Relaxed crystal structures

Li4CO4 (Cmcm), relaxed in r2SCAN:
{"group": "Cmcm", "cell": {"a": 6.944, "b": 7.119, "c": 5.645}, "sites": [["Li", "8e", 0.1727, 0, 0], ["Li", "8g", 0.1586, 0.2884, 0.25], ["C", "4c", 0, 0.6723, 0.25], ["O", "8f", 0, 0.2094, 0.5446], ["O", "8g", 0.1668, 0.5647, 0.25]]}

B4CO4 (Cc), relaxed in r2SCAN:
{"group": "Cc", "cell": {"a": 8.73, "b": 4.47, "c": 6.708, "beta": 112.09}, "sites": [["B", "4a", 0.95, 0.1727, 0.775], ["B", "4a", 0.0446, 0.6811, 0.9668], ["B", "4a", 0.1479, 0.1685, 0.1731], ["B", "4a", 0.3527, 0.1593, 0.5728], ["C", "4a", 0.0056, 0.3465, 0.9973], ["O", "4a", 0.0773, 0.8506, 0.167], ["O", "4a", 0.1942, 0.2672, 0.4059], ["O", "4a", 0.3049, 0.8526, 0.6303], ["O", "4a", 0.4021, 0.3476, 0.7814]]}

B4CO4 (I-4), relaxed in r2SCAN:
{"group": "I-4", "cell": {"a": 5.701, "c": 3.69}, "sites": [["B", "8g", 0.1958, 0.8973, 0.2498], ["C", "2a", 0, 0, 0], ["O", "8g", 0.2163, 0.3887, 0.9608]]}

B4CO4 (Cmc21), relaxed in r2SCAN:
{"group": "Cmc2_1", "cell": {"a": 4.778, "b": 7.139, "c": 7.547}, "sites": [["B", "4a", 0, 0.3998, 0.233], ["B", "4a", 0, 0.0598, 0.322], ["B", "8b", 0.2742, 0.1647, 0.0289], ["C", "4a", 0, 0.1952, 0.1436], ["O", "4a", 0, 0.8185, 0.9882], ["O", "4a", 0, 0.5607, 0.1212], ["O", "8b", 0.2439, 0.0711, 0.8509]]}
